Relaxed surfaces of MnN (C2)

Miller indices refer to the conventional cell with roughly a = 9.3 Å, b = 12.6 Å, c = 9.3 Å, beta = 90.0°. A slab's termination, or an adsorbate's site, needn't be the most stable one. Unless it was free, the lattice is the bulk crystal's, which may come from another functional.

A (010) slab (58 Mn and 58 N atoms, net moment 9 μB), relaxed in RPBE with the first 39 atoms held:
116
Lattice="9.3754 0 0 -0.1207 9.2866 0 0 0 24.9091" pbc="T T F"
Mn 0 0 11.332
N 4.688 0 11.343
Mn 2.776 0.928 11.339
Mn 5.618 1.848 11.34
N 3.71 2.79 11.335
Mn 8.426 2.817 11.311
Mn 1.758 3.748 11.286
N 6.537 3.709 11.328
Mn 4.627 4.643 11.317
Mn 7.496 5.538 11.286
N 2.718 5.577 11.328
Mn 0.828 6.469 11.311
N 5.544 6.496 11.335
Mn 3.636 7.439 11.34
Mn 6.479 8.359 11.339
N 7.523 0.911 11.382
N 0.895 1.851 11.368
N 8.36 7.436 11.368
N 1.731 8.375 11.382
N -0.06 4.643 11.476
N 2.725 0.925 13.448
N 5.56 1.88 13.433
N 8.425 2.746 13.441
Mn 3.679 2.801 13.437
Mn 6.499 3.684 13.44
N 1.845 3.753 13.445
N 4.627 4.643 13.436
N 7.409 5.533 13.445
Mn 2.756 5.602 13.44
N 0.83 6.541 13.441
Mn 5.576 6.485 13.437
N 3.694 7.407 13.433
N 6.53 8.362 13.448
Mn 4.688 0 13.451
Mn 7.493 0.927 13.495
Mn 0.929 1.915 13.451
Mn -0.06 4.643 13.483
Mn 8.326 7.371 13.451
Mn 1.761 8.36 13.495
Mn 0 0 7.175
N 4.688 0 7.196
N 7.471 0.855 7.175
Mn 2.821 0.968 7.186
Mn 5.644 1.844 7.183
N 0.892 1.942 7.174
Mn 8.354 2.656 7.217
N 3.784 2.77 7.158
N 6.625 3.725 7.172
Mn 4.627 4.643 7.169
N 2.63 5.562 7.172
N 5.471 6.517 7.158
Mn 0.901 6.631 7.217
N 8.362 7.345 7.174
Mn 3.61 7.442 7.183
Mn 6.434 8.319 7.186
N 1.784 8.432 7.175
Mn 1.962 3.655 7.275
Mn 7.293 5.632 7.275
Mn 0.875 1.913 9.248
Mn 6.614 3.74 9.241
Mn 2.641 5.546 9.241
Mn 8.38 7.373 9.248
N 0 0 9.281
Mn 4.688 0 9.271
N 2.792 0.942 9.293
Mn 7.495 0.915 9.28
N 5.622 1.851 9.302
N 8.371 2.692 9.279
Mn 3.77 2.773 9.286
N 1.948 3.652 9.261
N 4.627 4.643 9.273
N 7.307 5.635 9.261
Mn 5.485 6.514 9.286
N 0.884 6.594 9.279
N 3.633 7.436 9.302
N 6.462 8.345 9.293
Mn 1.76 8.372 9.28
N 4.688 0 15.5
Mn 2.706 0.905 15.527
N 7.382 0.979 15.498
N 0.936 1.93 15.481
Mn 8.429 2.716 15.523
N 3.707 2.786 15.5
Mn 1.788 3.695 15.533
N 6.516 3.706 15.493
N -0.06 4.643 15.504
Mn 4.627 4.643 15.533
N 2.739 5.581 15.493
Mn 7.467 5.592 15.533
N 5.547 6.501 15.5
Mn 0.825 6.571 15.523
N 8.319 7.357 15.481
N 1.873 8.308 15.498
Mn 6.548 8.382 15.527
Mn 5.59 1.865 15.559
Mn 3.665 7.422 15.559
Mn 4.688 0 17.562
N 2.776 0.927 17.572
Mn 7.592 0.875 17.57
Mn 0.874 1.791 17.616
N 5.591 1.851 17.591
Mn 3.685 2.796 17.599
N 8.407 2.766 17.578
N 1.823 3.711 17.613
Mn 6.521 3.707 17.591
Mn -0.06 4.643 17.609
N 4.627 4.643 17.598
Mn 2.734 5.58 17.591
N 7.432 5.575 17.613
N 0.848 6.521 17.578
Mn 5.57 6.49 17.599
N 3.664 7.435 17.591
Mn 8.381 7.495 17.616
Mn 1.662 8.411 17.57
N 6.479 8.359 17.572
N 0 0 17.949

A (010) slab with H added as an adsorbate (1 H, 58 Mn and 58 N atoms, net moment 8.9 μB), relaxed in RPBE with the first 77 atoms held:
117
Lattice="-0.1207 9.2866 0 -9.3754 0 0 0 0 24.9091" pbc="T T F"
N -4.688 0 5.946
Mn 0 0 5.925
N -1.905 0.855 5.925
Mn -6.555 0.968 5.936
Mn -3.731 1.844 5.933
N -8.483 1.942 5.924
N -5.591 2.77 5.908
N -2.75 3.725 5.922
Mn -4.748 4.643 5.919
N -6.746 5.562 5.922
N -3.905 6.517 5.908
N -1.013 7.345 5.924
Mn -5.765 7.442 5.933
Mn -2.942 8.319 5.936
N -7.591 8.432 5.925
Mn -1.022 2.656 5.967
Mn -7.414 3.655 6.025
Mn -2.082 5.632 6.025
Mn -8.475 6.631 5.967
Mn -4.688 0 8.021
N 0 0 8.031
N -6.583 0.942 8.043
Mn -1.881 0.915 8.03
Mn -8.501 1.913 7.998
N -1.005 2.692 8.029
Mn -5.605 2.773 8.036
N -7.428 3.652 8.011
Mn -2.762 3.74 7.991
N -4.748 4.643 8.023
Mn -6.735 5.546 7.991
N -2.069 5.635 8.011
Mn -3.891 6.514 8.036
N -8.491 6.594 8.029
Mn -0.995 7.373 7.998
N -2.913 8.345 8.043
Mn -7.615 8.372 8.03
N -3.754 1.851 8.052
N -5.742 7.436 8.052
Mn -7.617 3.748 10.036
Mn -1.879 5.538 10.036
N -4.688 0 10.093
Mn 0 0 10.082
Mn -6.6 0.928 10.089
N -1.852 0.911 10.132
Mn -3.757 1.848 10.09
N -8.481 1.851 10.118
N -5.665 2.79 10.085
Mn -0.949 2.817 10.061
N -2.838 3.709 10.078
Mn -4.748 4.643 10.067
N -6.658 5.577 10.078
Mn -8.547 6.469 10.061
N -3.831 6.496 10.085
Mn -5.739 7.439 10.09
N -1.015 7.436 10.118
N -7.644 8.375 10.132
Mn -2.897 8.359 10.089
N -0.06 4.643 10.226
Mn -4.688 0 12.201
N -6.65 0.925 12.198
Mn -1.882 0.927 12.245
Mn -8.446 1.915 12.201
N -3.815 1.88 12.183
N -0.951 2.746 12.191
Mn -5.697 2.801 12.187
Mn -2.876 3.684 12.19
N -7.53 3.753 12.195
N -4.748 4.643 12.186
Mn -0.06 4.643 12.233
N -1.966 5.533 12.195
Mn -6.62 5.602 12.19
N -8.546 6.541 12.191
Mn -3.8 6.485 12.187
N -5.681 7.407 12.183
Mn -1.05 7.371 12.201
Mn -7.614 8.36 12.245
N -2.846 8.362 12.198
N -4.688 0 14.248
N -8.444 1.919 14.234
N -5.667 2.785 14.249
N -2.859 3.711 14.243
N -6.637 5.575 14.243
N -3.829 6.502 14.249
N -1.052 7.367 14.234
Mn -6.671 0.898 14.279
N -1.992 0.981 14.255
Mn -3.792 1.875 14.284
Mn -0.948 2.716 14.276
Mn -7.587 3.684 14.272
Mn -4.748 4.643 14.281
N -0.06 4.643 14.253
Mn -1.909 5.603 14.272
Mn -8.548 6.571 14.276
Mn -5.704 7.412 14.284
N -7.504 8.306 14.255
Mn -2.825 8.389 14.279
Mn -4.688 0 16.312
N -6.597 0.931 16.337
Mn -1.894 0.932 16.322
N -3.771 1.851 16.346
Mn -5.678 2.794 16.344
N -0.969 2.771 16.344
Mn -2.855 3.714 16.346
Mn -6.641 5.573 16.346
N -8.527 6.516 16.344
Mn -3.818 6.492 16.344
N -5.726 7.436 16.346
Mn -7.602 8.355 16.322
N -2.9 8.356 16.337
Mn -8.46 1.871 16.364
N -7.55 3.707 16.367
N -4.748 4.643 16.357
Mn -0.06 4.643 16.357
N -1.946 5.579 16.367
Mn -1.037 7.415 16.364
N 0 0 16.904
H 0 0 17.936

A (010) slab (58 Mn and 58 N atoms, net moment 8.9 μB), relaxed in RPBE with the first 77 atoms held:
116
Lattice="-0.1207 9.2866 0 -9.3754 0 0 0 0 24.9091" pbc="T T F"
N -4.688 0 5.946
Mn 0 0 5.925
N -1.905 0.855 5.925
Mn -6.555 0.968 5.936
Mn -3.731 1.844 5.933
N -8.483 1.942 5.924
N -5.591 2.77 5.908
N -2.75 3.725 5.922
Mn -4.748 4.643 5.919
N -6.746 5.562 5.922
N -3.905 6.517 5.908
N -1.013 7.345 5.924
Mn -5.765 7.442 5.933
Mn -2.942 8.319 5.936
N -7.591 8.432 5.925
Mn -1.022 2.656 5.967
Mn -7.414 3.655 6.025
Mn -2.082 5.632 6.025
Mn -8.475 6.631 5.967
Mn -4.688 0 8.021
N 0 0 8.031
N -6.583 0.942 8.043
Mn -1.881 0.915 8.03
Mn -8.501 1.913 7.998
N -1.005 2.692 8.029
Mn -5.605 2.773 8.036
N -7.428 3.652 8.011
Mn -2.762 3.74 7.991
N -4.748 4.643 8.023
Mn -6.735 5.546 7.991
N -2.069 5.635 8.011
Mn -3.891 6.514 8.036
N -8.491 6.594 8.029
Mn -0.995 7.373 7.998
N -2.913 8.345 8.043
Mn -7.615 8.372 8.03
N -3.754 1.851 8.052
N -5.742 7.436 8.052
Mn -7.617 3.748 10.036
Mn -1.879 5.538 10.036
N -4.688 0 10.093
Mn 0 0 10.082
Mn -6.6 0.928 10.089
N -1.852 0.911 10.132
Mn -3.757 1.848 10.09
N -8.481 1.851 10.118
N -5.665 2.79 10.085
Mn -0.949 2.817 10.061
N -2.838 3.709 10.078
Mn -4.748 4.643 10.067
N -6.658 5.577 10.078
Mn -8.547 6.469 10.061
N -3.831 6.496 10.085
Mn -5.739 7.439 10.09
N -1.015 7.436 10.118
N -7.644 8.375 10.132
Mn -2.897 8.359 10.089
N -0.06 4.643 10.226
Mn -4.688 0 12.201
N -6.65 0.925 12.198
Mn -1.882 0.927 12.245
Mn -8.446 1.915 12.201
N -3.815 1.88 12.183
N -0.951 2.746 12.191
Mn -5.697 2.801 12.187
Mn -2.876 3.684 12.19
N -7.53 3.753 12.195
N -4.748 4.643 12.186
Mn -0.06 4.643 12.233
N -1.966 5.533 12.195
Mn -6.62 5.602 12.19
N -8.546 6.541 12.191
Mn -3.8 6.485 12.187
N -5.681 7.407 12.183
Mn -1.05 7.371 12.201
Mn -7.614 8.36 12.245
N -2.846 8.362 12.198
N -4.688 0 14.249
N -1.994 0.98 14.248
N -8.439 1.93 14.231
N -5.67 2.786 14.25
N -2.86 3.706 14.243
N -6.636 5.581 14.243
N -3.826 6.5 14.25
N -1.057 7.357 14.231
N -7.502 8.306 14.248
Mn -6.669 0.904 14.277
Mn -3.785 1.867 14.309
Mn -0.945 2.715 14.273
Mn -7.589 3.695 14.283
Mn -4.748 4.643 14.282
N -0.06 4.643 14.255
Mn -1.907 5.592 14.283
Mn -8.551 6.572 14.273
Mn -5.711 7.42 14.309
Mn -2.827 8.383 14.277
Mn -4.688 0 16.312
N -6.6 0.927 16.321
Mn -1.782 0.876 16.321
N -3.786 1.853 16.338
Mn -5.69 2.796 16.349
N -0.967 2.764 16.326
Mn -2.855 3.707 16.343
N -4.748 4.643 16.349
Mn -6.641 5.58 16.343
N -8.529 6.522 16.326
Mn -3.806 6.49 16.349
N -5.71 7.434 16.338
Mn -7.714 8.411 16.321
N -2.896 8.359 16.321
Mn -8.501 1.79 16.366
N -7.553 3.711 16.362
Mn -0.06 4.643 16.359
N -1.943 5.575 16.362
Mn -0.995 7.496 16.366
N 0 0 16.697

A (010) slab with OH added as an adsorbate (1 H, 58 Mn, 58 N and 1 O atoms, net moment 8.8 μB), relaxed in RPBE with the first 78 atoms held:
118
Lattice="-0.1207 9.2866 0 -9.3754 0 0 0 0 24.9091" pbc="T T F"
N 0 0 5.711
Mn -8.501 1.791 6.043
N -7.552 3.711 6.046
N -1.944 5.575 6.046
Mn -0.995 7.495 6.043
Mn -4.688 0 6.097
N -6.6 0.927 6.087
Mn -1.783 0.875 6.089
N -3.785 1.851 6.068
Mn -5.69 2.796 6.061
N -0.969 2.766 6.081
Mn -2.855 3.707 6.068
N -4.748 4.643 6.061
Mn -0.06 4.643 6.05
Mn -6.642 5.58 6.068
N -8.527 6.521 6.081
Mn -3.806 6.49 6.061
N -5.711 7.435 6.068
Mn -7.713 8.411 6.089
N -2.896 8.359 6.087
Mn -6.669 0.905 8.132
Mn -3.785 1.865 8.1
Mn -0.946 2.716 8.136
Mn -7.588 3.695 8.126
Mn -4.748 4.643 8.126
Mn -1.909 5.592 8.126
Mn -8.55 6.571 8.136
Mn -5.711 7.422 8.1
Mn -2.827 8.382 8.132
N -4.688 0 8.159
N -1.994 0.979 8.161
N -8.44 1.93 8.178
N -5.668 2.786 8.159
N -2.86 3.706 8.166
N -0.06 4.643 8.155
N -6.636 5.581 8.166
N -3.828 6.501 8.159
N -1.056 7.357 8.178
N -7.503 8.308 8.161
Mn -4.688 0 10.209
N -6.65 0.925 10.211
Mn -1.882 0.927 10.164
Mn -8.446 1.915 10.208
N -3.815 1.88 10.226
N -0.951 2.746 10.218
Mn -5.697 2.801 10.222
Mn -2.876 3.684 10.219
N -7.53 3.753 10.215
N -4.748 4.643 10.223
Mn -0.06 4.643 10.176
N -1.966 5.533 10.215
Mn -6.62 5.602 10.219
N -8.546 6.541 10.218
Mn -3.8 6.485 10.222
N -5.681 7.407 10.226
Mn -1.05 7.371 10.208
Mn -7.614 8.36 10.164
N -2.846 8.362 10.211
N -0.06 4.643 12.183
N -4.688 0 12.316
Mn 0 0 12.327
Mn -6.6 0.928 12.32
N -1.852 0.911 12.277
Mn -3.757 1.848 12.319
N -8.481 1.851 12.291
N -5.665 2.79 12.324
Mn -0.949 2.817 12.348
N -2.838 3.709 12.332
Mn -4.748 4.643 12.342
N -6.658 5.577 12.332
Mn -8.547 6.469 12.348
N -3.831 6.496 12.324
Mn -5.739 7.439 12.319
N -1.015 7.436 12.291
N -7.644 8.375 12.277
Mn -2.897 8.359 12.32
Mn -7.617 3.748 12.373
Mn -1.879 5.538 12.373
Mn -4.687 0 14.391
N 0 0 14.378
N -6.58 0.932 14.368
Mn -1.879 0.937 14.365
Mn -8.497 1.912 14.416
N -3.759 1.854 14.354
N -1.003 2.703 14.384
Mn -5.617 2.771 14.369
N -7.437 3.655 14.405
Mn -2.766 3.744 14.419
N -4.748 4.643 14.382
Mn -6.73 5.542 14.419
N -2.059 5.631 14.406
Mn -3.879 6.516 14.369
N -8.492 6.583 14.384
N -5.737 7.433 14.354
Mn -0.998 7.374 14.416
Mn -7.617 8.349 14.365
N -2.916 8.354 14.368
Mn -7.397 3.637 16.41
Mn -2.102 5.651 16.408
N -4.688 0 16.475
Mn 0 0 16.455
Mn -6.565 0.942 16.47
N -1.899 0.895 16.478
Mn -3.752 1.849 16.463
N -8.462 1.885 16.482
Mn -1.031 2.664 16.467
N -5.623 2.774 16.497
N -2.82 3.719 16.479
Mn -4.748 4.644 16.469
N -6.676 5.568 16.478
N -3.874 6.513 16.498
Mn -8.466 6.622 16.468
Mn -5.744 7.438 16.463
N -1.034 7.4 16.482
Mn -2.932 8.345 16.471
N -7.598 8.391 16.478
O -9.432 4.642 17.126
H -9.434 4.642 18.1
